Relaxed structures: amorphous Si0.7Al0.3O1.13N0.48 on 4H-SiC

The learned potential PET-MAD made the insulator by melting and quenching. DFT then relaxed each cell, the stacks only partly.

A periodic stack with two interfaces, and hydrogen caps where the channel is cut (Al14C120H24N26O60Si153), relaxed in r2SCAN:
397
Lattice="9.2284 5.328 0 -9.2284 5.328 0 0 0 47.0313" pbc="T T T"
Si 0.048 5.303 0.029
Si 3.072 5.351 0.028
Si 1.514 8.018 0.047
Si -3.108 5.316 0.112
Si -1.522 7.926 0.102
Si 4.6 7.944 0.072
C -0.001 1.799 0.516
C 4.636 4.444 0.541
C -6.117 7.087 0.505
C -3.04 1.775 0.571
C 1.569 4.427 0.642
C -1.515 4.453 0.618
C -1.5 9.742 0.579
C -4.633 4.39 0.664
C -7.68 4.457 0.675
C -3.067 7.104 0.711
C 0.017 7.069 0.672
C 3.063 7.098 0.659
Si -3.063 1.779 2.495
Si -0.001 1.782 2.463
Si -7.685 4.447 2.524
Si -4.626 4.429 2.529
Si -1.529 4.439 2.512
Si 1.543 4.436 2.521
Si 4.617 4.437 2.489
Si -6.146 7.097 2.461
Si 0.002 7.094 2.542
Si 3.071 7.104 2.535
Si -1.528 9.763 2.504
Si -3.077 7.105 2.554
C -1.538 0.888 3.142
C 1.538 0.888 3.142
C -6.152 3.552 3.142
C -3.076 3.552 3.142
C 0 3.552 3.142
C 3.076 3.552 3.142
C 6.152 3.552 3.142
C -4.614 6.216 3.142
C -1.538 6.216 3.142
C 1.538 6.216 3.142
C 4.614 6.216 3.142
C 0 8.88 3.142
Si -1.538 0.888 5.036
Si 1.538 0.888 5.036
Si -6.152 3.552 5.036
Si -3.076 3.552 5.036
Si 0 3.552 5.036
Si 3.076 3.552 5.036
Si 6.152 3.552 5.036
Si -4.614 6.216 5.036
Si -1.538 6.216 5.036
Si 1.538 6.216 5.036
Si 4.614 6.216 5.036
Si 0 8.88 5.036
C -3.076 1.776 5.666
C 0 1.776 5.666
C 3.076 1.776 5.666
C -7.69 4.44 5.666
C -4.614 4.44 5.666
C -1.538 4.44 5.666
C 1.538 4.44 5.666
C 4.614 4.44 5.666
C 7.69 4.44 5.666
C -3.076 7.104 5.666
C 0 7.104 5.666
C 3.076 7.104 5.666
Si -3.076 1.776 7.554
Si 0 1.776 7.554
Si 3.076 1.776 7.554
Si -7.69 4.44 7.554
Si -4.614 4.44 7.554
Si -1.538 4.44 7.554
Si 1.538 4.44 7.554
Si 4.614 4.44 7.554
Si 7.69 4.44 7.554
Si -3.076 7.104 7.554
Si 0 7.104 7.554
Si 3.076 7.104 7.554
C 0 0 8.178
C -4.614 2.664 8.178
C -1.538 2.664 8.178
C 1.538 2.664 8.178
C 4.614 2.664 8.178
C -6.152 5.328 8.178
C -3.076 5.328 8.178
C 0 5.328 8.178
C 3.076 5.328 8.178
C 6.152 5.328 8.178
C -1.538 7.992 8.178
C 1.538 7.992 8.178
Si 0 0 10.071
Si -4.614 2.664 10.071
Si -1.538 2.664 10.071
Si 1.538 2.664 10.071
Si 4.614 2.664 10.071
Si -6.152 5.328 10.071
Si -3.076 5.328 10.071
Si 0 5.328 10.071
Si 3.076 5.328 10.071
Si 6.152 5.328 10.071
Si -1.538 7.992 10.071
Si 1.538 7.992 10.071
C -3.076 1.776 10.702
C 0 1.776 10.702
C 3.076 1.776 10.702
C -7.69 4.44 10.702
C -4.614 4.44 10.702
C -1.538 4.44 10.702
C 1.538 4.44 10.702
C 4.614 4.44 10.702
C 7.69 4.44 10.702
C -3.076 7.104 10.702
C 0 7.104 10.702
C 3.076 7.104 10.702
H -3.076 1.776 11.772
H 0 1.776 11.772
H 3.076 1.776 11.772
H -7.69 4.44 11.772
H -4.614 4.44 11.772
H -1.538 4.44 11.772
H 1.538 4.44 11.772
H 4.614 4.44 11.772
H 7.69 4.44 11.772
H -3.076 7.104 11.772
H 0 7.104 11.772
H 3.076 7.104 11.772
H -3.076 1.776 15.632
H 0 1.776 15.632
H 3.076 1.776 15.632
H -7.69 4.44 15.632
H -4.614 4.44 15.632
H -1.538 4.44 15.632
H 1.538 4.44 15.632
H 4.614 4.44 15.632
H 7.69 4.44 15.632
H -3.076 7.104 15.632
H 0 7.104 15.632
H 3.076 7.104 15.632
C -3.076 1.776 16.702
C 0 1.776 16.702
C 3.076 1.776 16.702
C -7.69 4.44 16.702
C -4.614 4.44 16.702
C -1.538 4.44 16.702
C 1.538 4.44 16.702
C 4.614 4.44 16.702
C 7.69 4.44 16.702
C -3.076 7.104 16.702
C 0 7.104 16.702
C 3.076 7.104 16.702
Si 0 0 17.333
Si -4.614 2.664 17.333
Si -1.538 2.664 17.333
Si 1.538 2.664 17.333
Si 4.614 2.664 17.333
Si -6.152 5.328 17.333
Si -3.076 5.328 17.333
Si 0 5.328 17.333
Si 3.076 5.328 17.333
Si 6.152 5.328 17.333
Si -1.538 7.992 17.333
Si 1.538 7.992 17.333
C 0 0 19.227
C -4.614 2.664 19.227
C -1.538 2.664 19.227
C 1.538 2.664 19.227
C 4.614 2.664 19.227
C -6.152 5.328 19.227
C -3.076 5.328 19.227
C 0 5.328 19.227
C 3.076 5.328 19.227
C 6.152 5.328 19.227
C -1.538 7.992 19.227
C 1.538 7.992 19.227
Si -3.076 1.776 19.85
Si 0 1.776 19.85
Si 3.076 1.776 19.85
Si -7.69 4.44 19.85
Si -4.614 4.44 19.85
Si -1.538 4.44 19.85
Si 1.538 4.44 19.85
Si 4.614 4.44 19.85
Si 7.69 4.44 19.85
Si -3.076 7.104 19.85
Si 0 7.104 19.85
Si 3.076 7.104 19.85
C -3.076 1.776 21.738
C 0 1.776 21.738
C 3.076 1.776 21.738
C -7.69 4.44 21.738
C -4.614 4.44 21.738
C -1.538 4.44 21.738
C 1.538 4.44 21.738
C 4.614 4.44 21.738
C 7.69 4.44 21.738
C -3.076 7.104 21.738
C 0 7.104 21.738
C 3.076 7.104 21.738
Si -1.538 0.888 22.369
Si 1.538 0.888 22.369
Si -6.152 3.552 22.369
Si -3.076 3.552 22.369
Si 0 3.552 22.369
Si 3.076 3.552 22.369
Si 6.152 3.552 22.369
Si -4.614 6.216 22.369
Si -1.538 6.216 22.369
Si 1.538 6.216 22.369
Si 4.614 6.216 22.369
Si 0 8.88 22.369
C -1.538 0.888 24.262
C 1.538 0.888 24.262
C -6.152 3.552 24.262
C -3.076 3.552 24.262
C 0 3.552 24.262
C 3.076 3.552 24.262
C 6.152 3.552 24.262
C -4.614 6.216 24.262
C -1.538 6.216 24.262
C 1.538 6.216 24.262
C 4.614 6.216 24.262
C 0 8.88 24.262
Si -0.004 1.785 24.903
Si -7.69 4.448 24.899
Si -1.543 4.443 24.941
Si 1.523 4.443 24.906
Si 4.613 4.439 24.865
Si 7.677 4.443 24.899
Si -4.614 4.454 24.907
Si -6.153 7.098 24.912
Si -3.066 7.096 24.913
Si -0.005 7.098 24.885
Si 3.073 7.101 24.856
Si 6.151 7.093 24.866
C 4.584 4.435 26.717
C -0.014 7.104 26.749
C 3.059 7.107 26.717
C 6.122 7.088 26.722
C -0.018 1.811 26.802
C -7.706 4.461 26.794
C -4.627 4.474 26.819
C 1.491 4.457 26.801
C 7.644 4.463 26.8
C -6.153 7.095 26.816
C -3.048 7.097 26.832
C -1.568 4.442 26.9
Si 3.047 5.332 27.323
Si 1.533 7.991 27.318
Si 4.58 8.001 27.285
Si -0.031 0.037 27.398
Si -1.6 2.637 27.414
Si 1.541 2.683 27.419
Si 4.633 2.677 27.386
Si 6.063 5.326 27.422
Si -1.496 8.025 27.398
Si -6.178 5.322 27.484
Si -3.102 5.35 27.538
Si -0.029 5.368 27.539
O 3.144 5.233 28.949
O 1.535 7.9 28.929
O 4.655 7.956 28.909
O -0.134 0.114 28.993
O -1.936 2.489 29.044
O 1.624 2.697 29.032
N 4.796 2.855 29.067
O -6.132 5.252 29.141
O -1.195 8.16 29.074
N 5.772 5.446 29.231
N -0.071 5.679 29.235
O -3.214 5.498 29.261
Si 5.885 7.153 29.628
Si 4.287 4.36 29.722
Si 0.325 7.316 29.857
Al -0.945 9.77 30.099
Al -3.693 7.07 30.302
Si 1.821 2.753 30.638
Si -6.316 5.229 30.765
Al -3.151 4.446 30.894
Si -0.053 5.13 30.927
O 0.215 8.737 30.908
N 3.279 3.683 31.026
N -3.506 2.556 31.178
O 0.608 3.664 31.229
N 1.805 1.135 31.264
O -1.611 5.003 31.426
N 0.824 6.574 31.375
O -2.815 8.2 31.386
O 2.646 9.08 31.446
O 7.579 5.252 31.476
N -4.632 5.745 31.47
Si 1.351 8.145 32.137
N 5.072 5.206 32.181
Si 6.568 4.236 32.252
Si 5.468 6.863 32.459
Si 3.782 4.087 32.592
Al 1.097 0.689 32.944
Si -5.005 6.377 33.103
O 4.435 2.681 33.231
O 0.839 9.53 33.194
O 2.756 4.799 33.58
O -6.526 6.186 33.692
N 1.927 7.481 33.757
O -0.166 1.347 33.878
N -3.192 1.975 33.938
N 7.034 4.346 33.891
Al 7.489 6.154 34.089
O 0.297 5.325 34.289
O -1.816 6.924 34.26
O -4.478 5.407 34.375
Si 1.835 5.867 34.407
Si 1.286 8.815 34.678
Al -3.485 3.571 34.939
Si -1.71 8.433 34.905
O -1.993 4.357 35.063
Si -1.104 5.663 35.055
O -6.939 4.475 35.445
Si -5.911 5.747 35.486
N -0.108 8.598 35.598
O 2.8 1.951 35.847
N 2.148 5.747 36.09
O -4.444 3.091 36.263
O -2.344 8.287 36.42
N -0.648 6.125 36.721
O -5.098 5.469 36.879
Si -0.848 7.863 37.042
Si 0.757 5.251 37.128
Si 2.472 2.793 37.18
N 0.85 3.537 37.36
Si -4.957 3.979 37.534
O 3.583 3.963 37.46
Si 3.145 5.528 37.495
O 2.877 8.891 38.239
O 1.614 5.922 38.418
O 2.218 1.847 38.483
N 4.029 6.498 38.49
O -3.738 4.052 38.627
N -0.619 8.555 38.551
O -0.321 1.141 38.654
Si 0.683 2.401 38.738
Al 8.047 5.037 39.134
Al 2.476 7.478 39.148
O 6.389 5.435 39.562
Si 4.992 6.187 39.822
Si -3.268 3.618 40.094
O -1.784 2.975 40.16
O 0.658 3.234 40.165
Si -0.297 8.038 40.166
O 5.052 7.673 40.575
N 1.359 7.768 40.621
O -0.628 9.64 40.718
O 3.998 5.376 40.875
O -3.184 4.961 41.016
N -1.461 7.101 41.008
Si -0.549 2.928 41.224
O -0.17 1.499 41.883
Si -1.984 5.654 41.899
O 4.982 3.304 42.089
Al -2.575 8.178 42.088
Si 3.994 4.535 42.227
Al -0.232 10.469 42.212
Si 1.553 7.899 42.323
N -1.072 4.084 42.502
O 2.57 4.39 42.964
O 7.313 4.426 42.97
O 0.571 6.772 43.044
O 3.024 7.609 42.969
N 1.085 9.476 43.006
N -2.587 6.675 43.186
O -2.203 1.605 43.349
O -3.563 3.75 43.432
O 4.821 5.567 43.396
Si -2.073 3.205 43.675
Si 6.436 5.537 43.791
Al 3.692 6.748 44.267
Al 1.698 4.425 44.465
Al 0.036 7.021 44.637
Al -4.597 4.307 44.674
Si 1.467 9.66 44.657
Si -3.034 6.853 44.754
N -6.237 4.959 45.217
O 1.612 2.938 45.336
O -1.582 3.039 45.274
O -4.147 7.951 45.334
O -8.967 5.275 45.36
O 6.378 5.335 45.381
O 0.268 5.371 45.364
O 2.952 5.495 45.37
O -1.56 7.547 45.447
O 4.496 7.885 45.422
N 1.297 8.096 45.399
N -3.356 5.397 45.494
Si -1.534 2.735 46.894
Si 1.572 2.68 46.934
Si -6.157 5.271 46.936
Si -9.176 5.33 46.992
Si 6.212 5.322 47.005
Si -4.541 7.973 46.964

A periodic stack with two interfaces, and hydrogen caps where the channel is cut (Al14C120H24N26O60Si153), relaxed in r2SCAN:
397
Lattice="9.2284 5.328 0 -9.2284 5.328 0 0 0 46.6239" pbc="T T T"
Si -4.603 2.724 0.029
Si -6.163 5.332 0.03
Si 6.179 5.342 0.016
Si 3.159 5.392 0.001
Si -1.526 8.018 0.044
Si 1.57 7.968 0.037
Si 4.654 2.714 0.055
C -1.572 4.434 0.542
C -3.079 1.79 0.621
C 0.039 1.805 0.621
C 3.09 1.797 0.567
C -7.679 4.439 0.608
C 1.547 4.505 0.57
C 7.737 4.477 0.634
C -3.06 7.102 0.645
C 0.003 7.108 0.598
C -4.63 4.478 0.652
C 4.651 4.458 0.69
C 3.103 7.152 0.684
Si 0.006 1.781 2.505
Si 3.079 1.778 2.502
Si -7.691 4.44 2.515
Si -4.62 4.445 2.531
Si -1.546 4.437 2.481
Si 4.624 4.446 2.537
Si 7.7 4.449 2.515
Si 1.536 4.455 2.483
Si -3.073 7.098 2.521
Si 0.001 7.1 2.505
Si 3.082 7.112 2.533
Si 6.148 7.101 2.515
C -1.538 0.888 3.142
C 1.538 0.888 3.142
C -6.152 3.552 3.142
C -3.076 3.552 3.142
C 0 3.552 3.142
C 3.076 3.552 3.142
C 6.152 3.552 3.142
C -4.614 6.216 3.142
C -1.538 6.216 3.142
C 1.538 6.216 3.142
C 4.614 6.216 3.142
C 0 8.88 3.142
Si -1.538 0.888 5.036
Si 1.538 0.888 5.036
Si -6.152 3.552 5.036
Si -3.076 3.552 5.036
Si 0 3.552 5.036
Si 3.076 3.552 5.036
Si 6.152 3.552 5.036
Si -4.614 6.216 5.036
Si -1.538 6.216 5.036
Si 1.538 6.216 5.036
Si 4.614 6.216 5.036
Si 0 8.88 5.036
C -3.076 1.776 5.666
C 0 1.776 5.666
C 3.076 1.776 5.666
C -7.69 4.44 5.666
C -4.614 4.44 5.666
C -1.538 4.44 5.666
C 1.538 4.44 5.666
C 4.614 4.44 5.666
C 7.69 4.44 5.666
C -3.076 7.104 5.666
C 0 7.104 5.666
C 3.076 7.104 5.666
Si -3.076 1.776 7.554
Si 0 1.776 7.554
Si 3.076 1.776 7.554
Si -7.69 4.44 7.554
Si -4.614 4.44 7.554
Si -1.538 4.44 7.554
Si 1.538 4.44 7.554
Si 4.614 4.44 7.554
Si 7.69 4.44 7.554
Si -3.076 7.104 7.554
Si 0 7.104 7.554
Si 3.076 7.104 7.554
C 0 0 8.178
C -4.614 2.664 8.178
C -1.538 2.664 8.178
C 1.538 2.664 8.178
C 4.614 2.664 8.178
C -6.152 5.328 8.178
C -3.076 5.328 8.178
C 0 5.328 8.178
C 3.076 5.328 8.178
C 6.152 5.328 8.178
C -1.538 7.992 8.178
C 1.538 7.992 8.178
Si 0 0 10.071
Si -4.614 2.664 10.071
Si -1.538 2.664 10.071
Si 1.538 2.664 10.071
Si 4.614 2.664 10.071
Si -6.152 5.328 10.071
Si -3.076 5.328 10.071
Si 0 5.328 10.071
Si 3.076 5.328 10.071
Si 6.152 5.328 10.071
Si -1.538 7.992 10.071
Si 1.538 7.992 10.071
C -3.076 1.776 10.702
C 0 1.776 10.702
C 3.076 1.776 10.702
C -7.69 4.44 10.702
C -4.614 4.44 10.702
C -1.538 4.44 10.702
C 1.538 4.44 10.702
C 4.614 4.44 10.702
C 7.69 4.44 10.702
C -3.076 7.104 10.702
C 0 7.104 10.702
C 3.076 7.104 10.702
H -3.076 1.776 11.772
H 0 1.776 11.772
H 3.076 1.776 11.772
H -7.69 4.44 11.772
H -4.614 4.44 11.772
H -1.538 4.44 11.772
H 1.538 4.44 11.772
H 4.614 4.44 11.772
H 7.69 4.44 11.772
H -3.076 7.104 11.772
H 0 7.104 11.772
H 3.076 7.104 11.772
H -3.076 1.776 15.632
H 0 1.776 15.632
H 3.076 1.776 15.632
H -7.69 4.44 15.632
H -4.614 4.44 15.632
H -1.538 4.44 15.632
H 1.538 4.44 15.632
H 4.614 4.44 15.632
H 7.69 4.44 15.632
H -3.076 7.104 15.632
H 0 7.104 15.632
H 3.076 7.104 15.632
C -3.076 1.776 16.702
C 0 1.776 16.702
C 3.076 1.776 16.702
C -7.69 4.44 16.702
C -4.614 4.44 16.702
C -1.538 4.44 16.702
C 1.538 4.44 16.702
C 4.614 4.44 16.702
C 7.69 4.44 16.702
C -3.076 7.104 16.702
C 0 7.104 16.702
C 3.076 7.104 16.702
Si 0 0 17.333
Si -4.614 2.664 17.333
Si -1.538 2.664 17.333
Si 1.538 2.664 17.333
Si 4.614 2.664 17.333
Si -6.152 5.328 17.333
Si -3.076 5.328 17.333
Si 0 5.328 17.333
Si 3.076 5.328 17.333
Si 6.152 5.328 17.333
Si -1.538 7.992 17.333
Si 1.538 7.992 17.333
C 0 0 19.227
C -4.614 2.664 19.227
C -1.538 2.664 19.227
C 1.538 2.664 19.227
C 4.614 2.664 19.227
C -6.152 5.328 19.227
C -3.076 5.328 19.227
C 0 5.328 19.227
C 3.076 5.328 19.227
C 6.152 5.328 19.227
C -1.538 7.992 19.227
C 1.538 7.992 19.227
Si -3.076 1.776 19.85
Si 0 1.776 19.85
Si 3.076 1.776 19.85
Si -7.69 4.44 19.85
Si -4.614 4.44 19.85
Si -1.538 4.44 19.85
Si 1.538 4.44 19.85
Si 4.614 4.44 19.85
Si 7.69 4.44 19.85
Si -3.076 7.104 19.85
Si 0 7.104 19.85
Si 3.076 7.104 19.85
C -3.076 1.776 21.738
C 0 1.776 21.738
C 3.076 1.776 21.738
C -7.69 4.44 21.738
C -4.614 4.44 21.738
C -1.538 4.44 21.738
C 1.538 4.44 21.738
C 4.614 4.44 21.738
C 7.69 4.44 21.738
C -3.076 7.104 21.738
C 0 7.104 21.738
C 3.076 7.104 21.738
Si -1.538 0.888 22.369
Si 1.538 0.888 22.369
Si -6.152 3.552 22.369
Si -3.076 3.552 22.369
Si 0 3.552 22.369
Si 3.076 3.552 22.369
Si 6.152 3.552 22.369
Si -4.614 6.216 22.369
Si -1.538 6.216 22.369
Si 1.538 6.216 22.369
Si 4.614 6.216 22.369
Si 0 8.88 22.369
C -1.538 0.888 24.262
C 1.538 0.888 24.262
C -6.152 3.552 24.262
C -3.076 3.552 24.262
C 0 3.552 24.262
C 3.076 3.552 24.262
C 6.152 3.552 24.262
C -4.614 6.216 24.262
C -1.538 6.216 24.262
C 1.538 6.216 24.262
C 4.614 6.216 24.262
C 0 8.88 24.262
Si 0.001 1.765 24.88
Si -4.607 4.436 24.881
Si -1.543 4.436 24.91
Si 1.533 4.441 24.87
Si 4.61 4.439 24.89
Si 7.678 4.437 24.895
Si -6.155 7.1 24.87
Si -3.084 7.099 24.93
Si -0.003 7.109 24.884
Si 3.076 7.101 24.919
Si 6.144 7.107 24.886
Si 1.535 9.754 24.902
C 1.507 4.428 26.738
C -6.175 7.083 26.743
C -0.024 7.104 26.734
C 0.001 1.728 26.778
C -4.606 4.425 26.753
C 4.585 4.429 26.768
C 7.638 4.434 26.759
C 6.124 7.109 26.773
C 1.538 9.727 26.796
C -1.548 4.406 26.851
C -3.114 7.08 26.87
C 3.075 7.084 26.858
Si 1.521 2.645 27.311
Si -6.148 5.303 27.332
Si -0.018 5.35 27.344
Si -1.534 2.583 27.375
Si -4.625 2.686 27.413
Si 4.556 2.672 27.404
Si 3.045 5.284 27.427
Si 6.102 5.32 27.414
Si -1.563 7.992 27.436
Si -0.029 10.58 27.399
Si -3.095 5.292 27.518
Si 1.507 7.948 27.487
O -1.513 2.254 29.024
O 1.565 2.687 29.005
O 4.225 2.842 29.008
O -5.901 5.251 28.95
O 0 5.486 29.027
O 5.924 5.523 29.013
O -1.456 8.043 29.031
O -0.048 10.421 29
O -4.461 2.872 29.164
N 2.753 5.13 29.154
N 1.391 7.771 29.206
N -3.131 5.108 29.27
Si 2.928 3.493 29.777
Si 1.47 6.157 29.789
Al 6.134 7.054 29.785
Si -4.692 4.624 29.863
Al -0.098 8.838 29.85
Al 0.1 2.13 30.174
Al -1.498 5.002 30.204
N -0.427 3.655 30.895
O 1 0.943 31.005
N 3.035 2.928 31.386
N -5.358 4.911 31.411
N 1.465 5.769 31.443
O -2.933 1.708 31.5
Al -6.616 6.359 31.54
O -0.385 8.841 31.53
N -1.239 5.85 31.797
O 3.241 7.731 31.826
O 4.25 5.348 31.851
O -3.605 7.273 31.992
Si 0.095 4.771 32.054
Al 4.743 3.405 32.248
O 6.471 4.437 32.299
Si 2.785 6.28 32.418
Si 5.714 5.901 32.454
Si -5.712 3.767 32.647
Si -2.367 6.586 32.774
Si -1.199 9.184 32.847
Al 2.197 3.193 33.177
O 2.035 1.397 33.361
O 0.712 4.032 33.357
O -7.034 4.256 33.484
O -4.545 3.47 33.733
N 8.764 5.073 33.764
O -2.943 5.469 33.791
N -1.665 7.812 33.796
N 3.867 3.631 33.952
Si -8.045 5.428 33.968
O 5.473 6.047 34.04
N 2.727 6.185 34.047
Si -3.451 4.231 34.633
Si 4.03 5.381 34.628
O -2.205 3.289 35.092
Si -2.014 7.694 35.485
Si 4.104 3.084 35.592
Al 8.383 5.11 35.585
O -8.255 5.688 35.642
N -3.737 7.518 35.795
O -4.099 4.777 36.024
O 2.822 2.336 36.236
N 4.364 4.719 36.173
O -1.294 8.921 36.211
O -1.806 6.252 36.318
O 7.449 6.336 36.348
Si -1.66 2.599 36.43
Si -3.437 6.115 36.695
Al 1.353 1.673 36.783
O -0.052 2.811 36.849
Si 4.543 4.739 37.861
N -2.324 3.127 37.958
O 5.395 3.454 38.375
O 3.063 4.401 38.387
N -3.796 6.023 38.364
O 0.833 1.123 38.462
O 5.167 6.153 38.465
O 1.449 6.399 38.594
Al -0.375 2.599 38.752
O 1.038 9.091 38.778
Si -3.129 2.002 39.006
Al -2.942 4.565 39.063
Si 1.824 4.938 39.231
O 0.686 3.817 39.344
Si -3.811 7.435 39.325
Si -8.071 5.193 39.576
Si 1.292 7.686 39.581
O -1.72 1.598 39.792
O -3.912 3.145 39.974
O -1.639 5.081 40.031
O -6.613 5.461 40.203
N -2.404 7.631 40.35
O 2.594 7.993 40.468
O 0.125 7.162 40.589
O 2.48 5.268 40.685
O 0.001 10.504 40.678
Si -1.313 6.445 40.828
N -4.838 7.686 40.76
O 6.087 4.83 41.021
Al 7.638 5.66 41.08
Al -5.257 3.232 41.294
Si -3.435 8.587 41.336
Al -5.824 6.293 41.531
Si 2.573 5.531 42.234
O -1.339 5.918 42.426
N -4.944 4.681 42.452
O -1.489 0.996 42.683
N 3.562 7.03 42.689
N 2.034 1.381 42.836
O 0.307 3.763 42.946
O 2.858 4.045 42.871
N 1.204 6.27 42.94
O -3.064 8.449 42.895
O 1.575 9.26 42.98
Si -0.143 5.302 43.316
Si 1.708 2.982 43.367
Si 1.842 7.72 43.447
Si -7.654 5.379 43.794
Si -4.65 4.512 44.093
Si -1.396 0.858 44.241
Si 4.275 6.721 44.227
Si -3.013 8.857 44.404
N 0.143 0.162 44.812
N 6.406 5.256 44.839
N -4.566 2.912 44.88
O -6.201 5.157 44.906
O -3.512 5.347 44.946
O -0.327 5.378 44.937
O -1.534 2.315 44.995
O 1.628 2.838 44.991
N 3.469 5.591 45.013
O 1.632 7.904 45.039
O -1.698 8.116 45.041
O 4.867 2.899 45.069
Si -0.041 5.343 46.544
Si -1.526 2.631 46.61
Si 1.559 2.738 46.599
Si -9.167 5.358 46.585
Si -3.133 5.353 46.576
